Relaxed structures: Pm-3m HoRh(100) on Imma SiB3(010)

9 cells of HoRh(100) on 2 of SiB3(010), with [01-3] along [101]; the film is strained by +3.7% and −2.6% in the plane and −0.5% along its normal. The learned potential PET-MAD placed the film on the substrate, for up to three pairs of terminations. DFT then relaxed up to 6 Å on each side of the interface, with the rest of the substrate held and the rest of the film rigid, and the same atoms of each slab alone.

The interface (192 B, 36 Ho, 36 Rh and 64 Si atoms), relaxed in r2SCAN+rVV10:
328
Lattice="6.1996 8.3524 0 -6.1996 8.3524 0 0 0 51.2" pbc="T T F"
Si -0.181 2.188 6.789
Si -0.181 10.54 6.789
Si -2.472 10.565 7.194
Si 3.727 10.565 7.194
Si -3.119 12.496 8.143
Si 3.08 12.496 8.143
Si -0.002 0.407 8.185
Si -0.002 8.759 8.185
B -0.043 3.218 8.672
B -3.057 9.278 8.678
B 3.143 9.278 8.678
B -0.043 11.571 8.672
B -0.047 4.951 8.842
B -3.07 7.538 8.809
B 3.129 7.538 8.809
B -0.047 13.303 8.842
B -4.505 8.381 9.147
B 1.695 8.381 9.147
B 1.396 4.169 9.153
B 1.396 12.522 9.153
B -1.46 4.168 9.255
B -1.655 8.35 9.253
B 4.545 8.35 9.253
B -1.46 12.52 9.255
B 0.97 2.712 10.095
B -0.961 5.648 10.13
B 0.944 5.649 10.065
B -4.083 6.888 10.054
B -2.141 6.876 10.121
B 2.117 6.888 10.054
B 4.059 6.876 10.121
B -4.063 9.818 10.097
B 2.136 9.818 10.097
B 0.97 11.064 10.095
B -0.961 14 10.13
B 0.944 14.002 10.065
B -0.97 2.706 10.174
B -2.129 9.809 10.158
B 4.071 9.809 10.158
B -0.97 11.059 10.174
B 1.428 4.192 10.972
B -4.536 8.346 10.965
B 1.664 8.346 10.965
B 1.428 12.545 10.972
B -1.388 4.184 11.06
B -1.724 8.328 11.055
B 4.476 8.328 11.055
B -1.388 12.536 11.06
B 0.03 3.274 11.519
B 0.025 5.107 11.521
B -3.14 7.417 11.509
B 3.06 7.417 11.509
B -3.132 9.249 11.519
B 3.067 9.249 11.519
B 0.03 11.626 11.519
B 0.025 13.459 11.521
Si -0.023 8.349 12.047
Si 6.176 8.349 12.047
Si -3.085 4.177 12.052
Si -3.085 12.529 12.052
Si 0.394 2.24 13.234
Si 0.394 6.112 13.234
Si -3.494 6.417 13.234
Si 2.706 6.417 13.234
Si -3.494 10.288 13.234
Si 2.706 10.288 13.234
Si 0.394 10.593 13.234
Si 0.394 14.465 13.234
Si -3.084 4.176 14.43
Si -0.016 8.352 14.43
Si 6.184 8.352 14.43
Si -3.084 12.529 14.43
B 0.016 3.25 14.956
B 0.016 5.103 14.956
B -3.116 7.426 14.956
B 3.084 7.426 14.956
B -3.116 9.279 14.956
B 3.084 9.279 14.956
B 0.016 11.602 14.956
B 0.016 13.455 14.956
B -1.388 4.176 15.436
B -1.712 8.352 15.436
B 4.488 8.352 15.436
B -1.388 12.529 15.436
B 1.419 4.176 15.501
B -4.519 8.352 15.501
B 1.681 8.352 15.501
B 1.419 12.529 15.501
B -0.963 2.713 16.35
B -0.962 5.639 16.35
B -2.137 6.89 16.35
B 4.062 6.89 16.35
B -2.137 9.815 16.35
B 4.062 9.815 16.35
B -0.963 11.066 16.35
B -0.963 13.992 16.35
B 0.962 2.713 16.39
B 0.962 5.639 16.39
B -4.062 6.89 16.39
B 2.137 6.89 16.39
B -4.062 9.815 16.39
B 2.137 9.815 16.39
B 0.963 11.066 16.39
B 0.963 13.992 16.39
B -1.419 4.176 17.239
B -1.681 8.352 17.239
B 4.519 8.352 17.239
B -1.419 12.529 17.239
B 1.388 4.176 17.304
B -4.488 8.352 17.304
B 1.712 8.352 17.304
B 1.388 12.529 17.304
B -0.016 3.25 17.784
B -0.016 5.103 17.784
B -3.084 7.426 17.784
B 3.116 7.426 17.784
B -3.084 9.279 17.784
B 3.116 9.279 17.784
B -0.016 11.602 17.784
B -0.016 13.455 17.784
Si 3.084 4.176 18.309
Si -6.184 8.352 18.309
Si 0.016 8.352 18.309
Si 3.084 12.529 18.309
Si -0.394 2.24 19.505
Si -0.394 6.112 19.505
Si -2.706 6.417 19.505
Si 3.494 6.416 19.505
Si -2.706 10.288 19.505
Si 3.494 10.288 19.505
Si -0.394 10.593 19.505
Si -0.394 14.465 19.505
Si 3.084 4.176 20.701
Si -6.184 8.352 20.701
Si 0.016 8.352 20.701
Si 3.084 12.529 20.701
B -0.016 3.25 21.227
B -0.016 5.103 21.227
B -3.084 7.426 21.227
B 3.116 7.426 21.227
B -3.084 9.279 21.227
B 3.116 9.279 21.227
B -0.016 11.602 21.227
B -0.016 13.455 21.227
B 1.388 4.176 21.707
B -4.488 8.352 21.707
B 1.712 8.352 21.707
B 1.388 12.529 21.707
B -1.419 4.176 21.772
B -1.681 8.352 21.772
B 4.519 8.352 21.772
B -1.419 12.529 21.772
B 0.962 2.713 22.621
B 0.962 5.639 22.621
B -4.062 6.89 22.621
B 2.137 6.89 22.621
B -4.062 9.815 22.621
B 2.137 9.815 22.621
B 0.963 11.066 22.621
B 0.963 13.992 22.621
B -0.963 2.713 22.661
B -0.962 5.639 22.661
B -2.137 6.89 22.661
B 4.062 6.89 22.661
B -2.137 9.815 22.661
B 4.062 9.815 22.661
B -0.963 11.066 22.661
B -0.963 13.992 22.661
B 1.419 4.176 23.51
B -4.519 8.352 23.51
B 1.681 8.352 23.51
B 1.419 12.529 23.51
B -1.388 4.176 23.575
B -1.712 8.352 23.575
B 4.488 8.352 23.575
B -1.388 12.529 23.575
B 0.016 3.25 24.055
B 0.016 5.103 24.055
B -3.116 7.426 24.055
B 3.084 7.426 24.055
B -3.116 9.279 24.055
B 3.084 9.279 24.055
B 0.016 11.602 24.055
B 0.016 13.455 24.055
Si -3.084 4.176 24.58
Si -0.016 8.352 24.58
Si 6.184 8.352 24.58
Si -3.084 12.529 24.58
Si 0.394 2.24 25.776
Si 0.394 6.112 25.776
Si -3.494 6.417 25.776
Si 2.706 6.417 25.776
Si -3.494 10.288 25.776
Si 2.706 10.288 25.776
Si 0.394 10.593 25.776
Si 0.394 14.465 25.776
Si -3.05 4.164 26.973
Si -0.038 8.379 26.992
Si 6.151 8.361 26.98
Si -3.088 12.509 26.965
B 0.016 3.231 27.539
B 0.051 5.094 27.511
B -3.107 7.426 27.517
B 3.057 7.443 27.501
B -3.172 9.285 27.51
B 3.055 9.304 27.521
B 0.032 11.57 27.488
B 0.042 13.425 27.454
B -1.377 12.522 27.917
B -1.371 4.191 28.009
B -4.544 8.326 28.041
B -1.732 8.396 28.014
B 4.457 8.387 27.997
B 1.443 12.494 28.015
B 1.447 4.13 28.084
B 1.647 8.356 28.078
B -1.001 11.059 28.838
B -0.964 13.998 28.802
B 1.003 5.615 28.926
B -0.93 5.677 28.884
B -4.031 6.857 28.927
B -2.087 6.928 28.928
B 2.146 6.881 28.938
B 4.063 6.887 28.85
B 4.028 9.841 28.94
B -2.225 9.855 28.874
B 0.95 11.033 28.939
B 0.998 13.967 28.867
B -0.983 2.731 28.96
B 0.899 2.687 28.999
B -4.135 9.797 28.954
B 2.132 9.81 28.969
B -1.438 12.523 29.67
B -1.434 4.251 29.786
B -4.563 8.293 29.822
B 1.754 8.348 29.846
B 4.498 8.348 29.776
B -1.706 8.452 29.814
B 1.416 12.485 29.804
B 1.354 4.137 29.859
B -0.049 13.449 30.184
B 0.004 5.119 30.302
B -3.07 7.363 30.347
B 3.13 7.399 30.321
B -3.137 9.332 30.337
B -0.06 11.601 30.266
B -0.081 3.313 30.427
B 3.129 9.244 30.409
Si -0.132 16.434 30.968
Si -2.939 4.066 31.07
Si -0.56 9.345 31.282
Si -2.588 12.274 31.259
Rh 4.362 10.421 31.8
Si 0.321 6.372 31.855
Si -4.025 8.322 31.921
Si 1.096 13.059 31.851
Rh 1.441 4.325 32.02
Rh 1.506 8.471 31.994
Rh -0.929 14.29 31.965
Si 2.928 6.364 32.123
Rh -3.419 6.086 32.434
Rh -2.839 10.172 32.428
Rh -0.396 11.463 32.437
Rh -1.266 7.65 32.802
Rh -5.85 8.126 33.246
Ho 2.333 11.275 33.901
Ho 0.708 2.282 34.02
Ho -1.347 4.949 34.033
Ho 4.08 8.539 34.075
Ho -2.697 12.528 34.227
Ho -0.534 9.636 34.387
Ho 0.197 14.066 34.432
Ho 1.343 6.79 34.484
Ho -3.368 7.861 34.62
Rh -1.665 2.645 35.889
Rh -3.609 5.311 35.932
Rh 1.061 4.457 35.986
Rh -0.966 7.215 36.022
Rh 1.856 9.156 35.979
Rh -3.041 10.204 35.981
Rh -0.251 11.876 36.026
Rh 3.857 6.339 36.077
Rh -5.843 8.23 36.081
Ho 0.759 2.165 37.658
Ho -1.308 4.949 37.658
Ho 1.448 6.805 37.658
Ho -3.374 7.733 37.658
Ho 4.203 8.661 37.658
Ho -0.619 9.589 37.658
Ho 2.137 11.446 37.658
Ho -2.685 12.374 37.658
Ho 0.07 14.23 37.658
Rh -1.652 2.629 39.337
Rh 1.103 4.485 39.337
Rh -3.719 5.413 39.337
Rh 3.859 6.341 39.337
Rh -0.963 7.269 39.337
Rh -5.785 8.197 39.337
Rh 1.792 9.125 39.337
Rh -3.03 10.053 39.337
Rh -0.274 11.91 39.337
Ho 0.762 2.167 41.04
Ho -1.305 4.951 41.04
Ho 1.45 6.807 41.04
Ho -3.372 7.735 41.04
Ho 4.206 8.663 41.04
Ho -0.616 9.591 41.04
Ho 2.139 11.447 41.04
Ho -2.683 12.375 41.04
Ho 0.073 14.231 41.04
Rh -1.656 2.625 42.822
Rh 1.1 4.481 42.822
Rh -3.722 5.41 42.822
Rh 3.855 6.338 42.822
Rh -0.967 7.266 42.822
Rh -5.789 8.194 42.822
Rh 1.789 9.122 42.822
Rh -3.033 10.05 42.822
Rh -0.278 11.906 42.822
Ho 0.755 2.161 44.395
Ho -1.312 4.945 44.395
Ho 1.444 6.801 44.395
Ho -3.378 7.729 44.395
Ho 4.199 8.657 44.395
Ho -0.623 9.585 44.395
Ho 2.132 11.441 44.395
Ho -2.69 12.37 44.395
Ho 0.066 14.226 44.395

The strained slab of Pm-3m HoRh(100) alone (36 Ho and 36 Rh atoms), relaxed in r2SCAN+rVV10:
72
Lattice="6.1996 8.3524 0 -6.1996 8.3524 0 0 0 25.6" pbc="T T F"
Rh -1.68 2.475 7.224
Rh 1.075 4.331 7.224
Rh -3.746 5.259 7.224
Rh 3.83 6.187 7.224
Rh -0.991 7.115 7.224
Rh -5.812 8.043 7.224
Rh 1.764 8.971 7.224
Rh -3.058 9.899 7.224
Rh -0.302 11.755 7.224
Ho 0.731 2.011 8.437
Ho -1.336 4.795 8.437
Ho 1.42 6.651 8.437
Ho -3.402 7.579 8.437
Ho 4.176 8.508 8.436
Ho -0.647 9.435 8.437
Ho 2.109 11.291 8.437
Ho -2.713 12.22 8.436
Ho 0.042 14.076 8.436
Rh -1.679 2.476 10.202
Rh 1.076 4.332 10.202
Rh -3.746 5.26 10.202
Rh 3.831 6.188 10.202
Rh -0.991 7.116 10.202
Rh -5.813 8.044 10.202
Rh 1.765 8.972 10.202
Rh -3.057 9.9 10.202
Rh -0.302 11.756 10.202
Ho 0.732 2.012 11.792
Ho -1.335 4.796 11.792
Ho 1.421 6.652 11.792
Ho -3.401 7.58 11.792
Ho 4.176 8.508 11.792
Ho -0.646 9.437 11.792
Ho 2.11 11.293 11.792
Ho -2.712 12.221 11.792
Ho 0.043 14.077 11.792
Rh -1.679 2.476 13.471
Rh 1.076 4.332 13.471
Rh -3.746 5.26 13.471
Rh 3.832 6.188 13.471
Rh -0.99 7.116 13.471
Rh -5.812 8.044 13.471
Rh 1.765 8.973 13.471
Rh -3.057 9.901 13.471
Rh -0.301 11.757 13.471
Ho 0.735 2.014 15.174
Ho -1.332 4.798 15.174
Ho 1.423 6.654 15.174
Ho -3.398 7.582 15.174
Ho 4.179 8.51 15.174
Ho -0.643 9.438 15.174
Ho 2.112 11.294 15.174
Ho -2.71 12.222 15.174
Ho 0.046 14.078 15.174
Rh -1.683 2.473 16.956
Rh 1.073 4.329 16.956
Rh -3.749 5.257 16.956
Rh 3.828 6.185 16.956
Rh -0.994 7.113 16.956
Rh -5.816 8.041 16.956
Rh 1.762 8.969 16.956
Rh -3.06 9.897 16.956
Rh -0.305 11.753 16.956
Ho 0.728 2.008 18.529
Ho -1.339 4.792 18.529
Ho 1.417 6.648 18.529
Ho -3.405 7.576 18.529
Ho 4.172 8.504 18.529
Ho -0.65 9.432 18.529
Ho 2.105 11.289 18.529
Ho -2.717 12.217 18.529
Ho 0.039 14.073 18.529

The interface (192 B, 36 Ho, 36 Rh and 64 Si atoms), relaxed in r2SCAN+rVV10:
328
Lattice="6.1996 8.3524 0 -6.1996 8.3524 0 0 0 51.2" pbc="T T F"
Si -0.181 2.188 6.735
Si -0.181 10.54 6.735
Si -2.472 10.565 7.14
Si 3.727 10.565 7.14
Si -0.002 0.407 8.13
Si -0.002 8.759 8.13
Si -3.119 12.496 8.089
Si 3.08 12.496 8.089
B -0.043 3.218 8.618
B -3.057 9.278 8.623
B 3.143 9.278 8.623
B -0.043 11.571 8.618
B -0.047 4.951 8.787
B -3.07 7.538 8.755
B 3.129 7.538 8.755
B -0.047 13.303 8.787
B 1.396 4.169 9.099
B -4.505 8.381 9.093
B 1.695 8.381 9.093
B 1.396 12.522 9.099
B -1.46 4.168 9.201
B -1.655 8.35 9.199
B 4.545 8.35 9.199
B -1.46 12.52 9.201
B 0.97 2.712 10.041
B 0.944 5.649 10.011
B -4.083 6.888 10
B 2.117 6.888 10
B -4.063 9.818 10.043
B 2.136 9.818 10.043
B 0.97 11.064 10.041
B 0.944 14.002 10.011
B -0.97 2.706 10.12
B -0.961 5.648 10.076
B -2.141 6.876 10.067
B 4.059 6.876 10.067
B -2.129 9.809 10.104
B 4.071 9.809 10.104
B -0.97 11.059 10.12
B -0.961 14 10.076
B 1.428 4.192 10.917
B -4.536 8.346 10.911
B 1.664 8.346 10.911
B 1.428 12.545 10.917
B -1.388 4.184 11.006
B -1.724 8.328 11.001
B 4.476 8.328 11.001
B -1.388 12.536 11.006
B 0.03 3.274 11.465
B 0.025 5.107 11.467
B -3.14 7.417 11.455
B 3.06 7.417 11.455
B -3.132 9.249 11.465
B 3.067 9.249 11.465
B 0.03 11.626 11.465
B 0.025 13.459 11.467
Si -3.085 4.177 11.997
Si -0.023 8.349 11.993
Si 6.176 8.349 11.993
Si -3.085 12.529 11.997
Si 0.394 2.24 13.18
Si 0.394 6.112 13.18
Si -3.494 6.417 13.18
Si 2.706 6.417 13.18
Si -3.494 10.288 13.18
Si 2.706 10.288 13.18
Si 0.394 10.593 13.18
Si 0.394 14.465 13.18
Si -3.084 4.176 14.376
Si -0.016 8.352 14.376
Si 6.184 8.352 14.376
Si -3.084 12.529 14.376
B 0.016 3.25 14.901
B 0.016 5.103 14.901
B -3.116 7.426 14.901
B 3.084 7.426 14.901
B -3.116 9.279 14.901
B 3.084 9.279 14.901
B 0.016 11.602 14.901
B 0.016 13.455 14.901
B -1.388 4.176 15.381
B 1.419 4.176 15.447
B -4.519 8.352 15.447
B -1.712 8.352 15.381
B 1.681 8.352 15.447
B 4.488 8.352 15.381
B -1.388 12.529 15.381
B 1.419 12.529 15.447
B -0.963 2.713 16.296
B 0.962 2.713 16.335
B -0.962 5.639 16.296
B 0.962 5.639 16.335
B -4.062 6.89 16.335
B -2.137 6.89 16.296
B 2.137 6.89 16.335
B 4.062 6.89 16.296
B -4.062 9.815 16.335
B -2.137 9.815 16.296
B 2.137 9.815 16.335
B 4.062 9.815 16.296
B -0.963 11.066 16.296
B 0.963 11.066 16.335
B -0.963 13.992 16.296
B 0.963 13.992 16.335
B -1.419 4.176 17.185
B 1.388 4.176 17.25
B -4.488 8.352 17.25
B -1.681 8.352 17.185
B 1.712 8.352 17.25
B 4.519 8.352 17.185
B -1.419 12.529 17.185
B 1.388 12.529 17.25
B -0.016 3.25 17.73
B -0.016 5.103 17.73
B -3.084 7.426 17.73
B 3.116 7.426 17.73
B -3.084 9.279 17.73
B 3.116 9.279 17.73
B -0.016 11.602 17.73
B -0.016 13.455 17.73
Si 3.084 4.176 18.255
Si -6.184 8.352 18.255
Si 0.016 8.352 18.255
Si 3.084 12.529 18.255
Si -0.394 2.24 19.451
Si -0.394 6.112 19.451
Si -2.706 6.417 19.451
Si 3.494 6.416 19.451
Si -2.706 10.288 19.451
Si 3.494 10.288 19.451
Si -0.394 10.593 19.451
Si -0.394 14.465 19.451
Si 3.084 4.176 20.647
Si -6.184 8.352 20.647
Si 0.016 8.352 20.647
Si 3.084 12.529 20.647
B -0.016 3.25 21.172
B -0.016 5.103 21.172
B -3.084 7.426 21.172
B 3.116 7.426 21.172
B -3.084 9.279 21.172
B 3.116 9.279 21.172
B -0.016 11.602 21.172
B -0.016 13.455 21.172
B -1.419 4.176 21.718
B 1.388 4.176 21.653
B -4.488 8.352 21.653
B -1.681 8.352 21.718
B 1.712 8.352 21.653
B 4.519 8.352 21.718
B -1.419 12.529 21.718
B 1.388 12.529 21.653
B -0.963 2.713 22.607
B 0.962 2.713 22.567
B -0.962 5.639 22.607
B 0.962 5.639 22.567
B -4.062 6.89 22.567
B -2.137 6.89 22.607
B 2.137 6.89 22.567
B 4.062 6.89 22.607
B -4.062 9.815 22.567
B -2.137 9.815 22.607
B 2.137 9.815 22.567
B 4.062 9.815 22.607
B -0.963 11.066 22.607
B 0.963 11.066 22.567
B -0.963 13.992 22.607
B 0.963 13.992 22.567
B -1.388 4.176 23.521
B 1.419 4.176 23.456
B -4.519 8.352 23.456
B -1.712 8.352 23.521
B 1.681 8.352 23.456
B 4.488 8.352 23.521
B -1.388 12.529 23.521
B 1.419 12.529 23.456
B 0.016 3.25 24.001
B 0.016 5.103 24.001
B -3.116 7.426 24.001
B 3.084 7.426 24.001
B -3.116 9.279 24.001
B 3.084 9.279 24.001
B 0.016 11.602 24.001
B 0.016 13.455 24.001
Si -3.084 4.176 24.526
Si -0.016 8.352 24.526
Si 6.184 8.352 24.526
Si -3.084 12.529 24.526
Si 0.394 2.24 25.722
Si 0.394 6.112 25.722
Si -3.494 6.417 25.722
Si 2.706 6.417 25.722
Si -3.494 10.288 25.722
Si 2.706 10.288 25.722
Si 0.394 10.593 25.722
Si 0.394 14.465 25.722
Si -3.083 4.258 26.913
Si 3.115 4.287 26.937
Si -0.034 8.255 26.944
Si -0.023 16.622 26.911
B 0.03 3.396 27.345
B 3.081 9.146 27.336
B 0.023 11.723 27.337
B -3.1 9.178 27.351
B -3.131 7.348 27.549
B 0.021 13.557 27.541
B -0.008 5.231 27.564
B 3.08 7.311 27.553
B -1.399 4.227 27.927
B 4.49 8.275 27.923
B -1.382 12.594 27.925
B 1.417 4.288 28.017
B -4.531 8.332 27.966
B -1.72 8.282 27.987
B 1.674 8.282 27.987
B 1.431 12.6 27.974
B -0.927 2.679 28.61
B 4.071 9.83 28.605
B -4.049 9.884 28.63
B -0.949 11.05 28.624
B 0.971 2.733 28.666
B -2.144 9.849 28.662
B 2.15 9.836 28.65
B 0.977 11.057 28.651
B -1.044 5.583 29.047
B 4.094 6.932 29.04
B -0.96 13.943 29.041
B 0.922 5.611 29.116
B -2.194 6.934 29.078
B -4.107 6.965 29.059
B 2.122 6.954 29.096
B 0.981 13.955 29.063
B -1.464 3.914 29.713
B -4.562 8.638 29.723
B 4.553 8.571 29.708
B -1.42 12.33 29.711
B 1.411 4.009 29.825
B -1.711 8.565 29.8
B 1.691 8.566 29.786
B 1.445 12.334 29.767
B -0.004 2.976 30.116
B -3.129 9.62 30.123
B 3.129 9.571 30.09
B 0.008 11.329 30.091
B -0.125 4.783 30.427
B -3.189 7.786 30.417
B 3.158 7.764 30.401
B 0.004 13.137 30.385
Si 0.013 9.241 30.74
Si -0.03 0.835 30.781
Si 3.088 11.631 30.759
Si -3.041 11.796 30.765
Ho 1.214 6.52 31.783
Si -1.326 5.757 31.932
Si 3.869 6.842 32.094
Si -4.377 7.448 32.083
Si -0.186 14.157 32.105
Ho -0.936 3.223 32.661
Ho -4.257 10.255 32.726
Ho 2.654 9.423 32.814
Ho -1.682 8.246 32.86
Ho -0.172 11.183 32.92
Ho 2.452 13.289 33.138
Ho 3.38 4.569 33.503
Ho 5.822 8.089 33.594
Rh -1.351 5.863 34.389
Rh 3.176 7.147 34.523
Rh -3.99 7.663 34.5
Rh -0.237 13.524 34.555
Rh 1.007 3.921 34.676
Rh 0.426 8.845 34.65
Rh -2.336 10.458 34.733
Rh 2.201 11.407 34.837
Rh 4.826 9.926 34.945
Ho 0.782 6.426 36.047
Ho -1.397 3.791 36.307
Ho -1.972 8.188 36.349
Ho -4.877 10.018 36.266
Ho 2.63 9.225 36.419
Ho -0.088 11.08 36.37
Ho 2.022 13.864 36.385
Ho 5.376 7.312 36.513
Ho -2.851 12.844 36.516
Rh 0.997 4.097 38.042
Rh -1.759 5.953 38.042
Rh 3.063 6.881 38.042
Rh -4.514 7.809 38.042
Rh 0.308 8.737 38.042
Rh 5.13 9.665 38.042
Rh -2.448 10.593 38.042
Rh 2.374 11.521 38.042
Rh -0.381 13.377 38.042
Ho -1.414 3.633 39.721
Ho 0.652 6.417 39.721
Ho -2.103 8.273 39.721
Ho 2.719 9.201 39.721
Ho -4.859 10.129 39.721
Ho -0.037 11.057 39.721
Ho -2.792 12.913 39.721
Ho 2.03 13.841 39.721
Ho -0.726 15.697 39.721
Rh 0.997 4.094 41.356
Rh -1.758 5.95 41.356
Rh 3.063 6.878 41.356
Rh -4.514 7.806 41.356
Rh 0.308 8.735 41.356
Rh 5.13 9.663 41.356
Rh -2.447 10.591 41.356
Rh 2.375 11.519 41.356
Rh -0.381 13.375 41.356
Ho -1.413 3.626 43.127
Ho 0.654 6.41 43.127
Ho -2.101 8.266 43.127
Ho 2.721 9.194 43.127
Ho -4.857 10.122 43.127
Ho -0.035 11.05 43.127
Ho -2.79 12.906 43.127
Ho 2.032 13.835 43.127
Ho -0.724 15.691 43.127
Rh 0.998 4.088 44.435
Rh -1.757 5.944 44.435
Rh 3.065 6.872 44.435
Rh -4.512 7.801 44.435
Rh 0.309 8.729 44.435
Rh 5.131 9.657 44.435
Rh -2.446 10.585 44.435
Rh 2.376 11.513 44.435
Rh -0.379 13.369 44.435

The strained slab of Pm-3m HoRh(100) alone (36 Ho and 36 Rh atoms), relaxed in r2SCAN+rVV10:
72
Lattice="6.1996 8.3524 0 -6.1996 8.3524 0 0 0 25.6" pbc="T T F"
Ho 1.343 1.907 7.185
Ho -1.412 3.763 7.185
Ho 3.41 4.691 7.184
Ho -4.169 5.617 7.185
Ho 0.654 6.547 7.185
Ho 5.477 7.475 7.185
Ho -2.103 8.401 7.185
Ho 2.722 9.331 7.185
Ho -0.035 11.185 7.185
Rh -1.07 1.442 8.677
Rh 0.996 4.227 8.677
Rh -1.759 6.082 8.677
Rh 3.062 7.01 8.677
Rh -4.515 7.938 8.677
Rh 0.307 8.866 8.677
Rh -2.447 10.723 8.677
Rh 2.374 11.65 8.677
Rh -0.382 13.506 8.677
Ho 1.339 1.907 10.479
Ho -1.417 3.763 10.478
Ho 3.405 4.691 10.478
Ho 0.65 6.547 10.478
Ho 5.472 7.475 10.479
Ho -2.106 8.403 10.479
Ho 2.716 9.331 10.479
Ho -0.039 11.187 10.478
Ho 2.027 13.971 10.479
Rh 0.994 4.227 12.13
Rh -1.762 6.083 12.13
Rh 3.06 7.011 12.13
Rh -4.517 7.939 12.13
Rh 0.305 8.867 12.13
Rh 5.127 9.795 12.13
Rh -2.45 10.723 12.13
Rh 2.372 11.651 12.13
Rh -0.384 13.507 12.13
Ho 1.338 1.907 13.809
Ho -1.417 3.763 13.809
Ho 3.405 4.691 13.809
Ho 0.649 6.547 13.809
Ho 5.471 7.475 13.809
Ho -2.106 8.403 13.809
Ho 2.716 9.331 13.809
Ho -0.039 11.187 13.809
Ho 2.027 13.972 13.809
Rh 0.994 4.225 15.444
Rh -1.761 6.081 15.444
Rh 3.061 7.009 15.444
Rh -4.516 7.937 15.444
Rh 0.305 8.865 15.444
Rh 5.127 9.793 15.444
Rh -2.45 10.721 15.444
Rh 2.372 11.649 15.444
Rh -0.383 13.505 15.444
Ho 1.34 1.9 17.215
Ho -1.415 3.756 17.215
Ho 3.407 4.684 17.215
Ho 0.651 6.54 17.215
Ho 5.473 7.468 17.215
Ho -2.104 8.396 17.215
Ho 2.718 9.325 17.215
Ho -0.037 11.181 17.215
Ho 2.029 13.965 17.215
Rh 0.996 4.219 18.523
Rh -1.76 6.075 18.523
Rh 3.062 7.003 18.523
Rh -4.515 7.931 18.523
Rh 0.307 8.859 18.523
Rh 5.129 9.787 18.523
Rh -2.449 10.715 18.523
Rh 2.373 11.643 18.523
Rh -0.382 13.499 18.523
